Relaxed point defects in Fe3Ge (Pm-3m)

Each is one defect in a periodic cell, named by the atoms that it adds and removes. Nearby atoms may have rearranged, and its site needn't be the most stable one. Unless it was free, the lattice is the bulk crystal's, which may come from another functional.

One interstitial H atom (Fe27Ge9H, net moment 70.5 μB), relaxed in r2SCAN with the lattice free:
37
Lattice="11.0175 -3.6795 7.3485 3.6795 -7.3485 11.0175 11.0228 -11.0228 11.0228" pbc="T T T"
Fe 1.853 -3.665 5.48
Fe 5.525 -3.704 5.487
Fe 5.525 -5.537 7.329
Fe 9.199 -7.373 9.152
Fe 7.362 -5.536 9.156
Fe 11.03 -5.538 9.157
Fe 9.203 -9.216 10.983
Ge 7.374 -7.384 10.982
Ge 11.027 -7.37 10.984
Fe 12.876 -11.088 12.832
Fe 7.377 -9.211 12.825
Fe 11.002 -9.214 12.827
H 12.873 -9.216 12.83
Fe 14.744 -9.218 12.833
Fe 12.876 -12.888 14.667
Ge 11.03 -11.06 14.672
Ge 14.719 -11.062 14.676
Fe 9.208 -9.216 14.668
Fe 12.875 -9.219 14.702
Fe 11.031 -12.89 16.504
Fe 14.716 -12.894 16.504
Fe 18.383 -12.896 16.505
Fe 12.873 -11.063 16.5
Fe 16.547 -11.06 16.509
Ge 14.72 -14.717 18.348
Ge 18.384 -14.728 18.342
Fe 12.873 -12.89 18.337
Fe 16.553 -12.891 18.341
Ge 14.705 -11.064 18.33
Fe 14.715 -16.562 20.176
Fe 16.552 -14.718 20.178
Fe 20.221 -14.728 20.173
Fe 16.551 -16.562 21.976
Fe 20.217 -16.565 22.01
Ge 18.395 -14.721 22.006
Fe 20.224 -18.402 23.85
Ge 22.052 -18.397 25.696
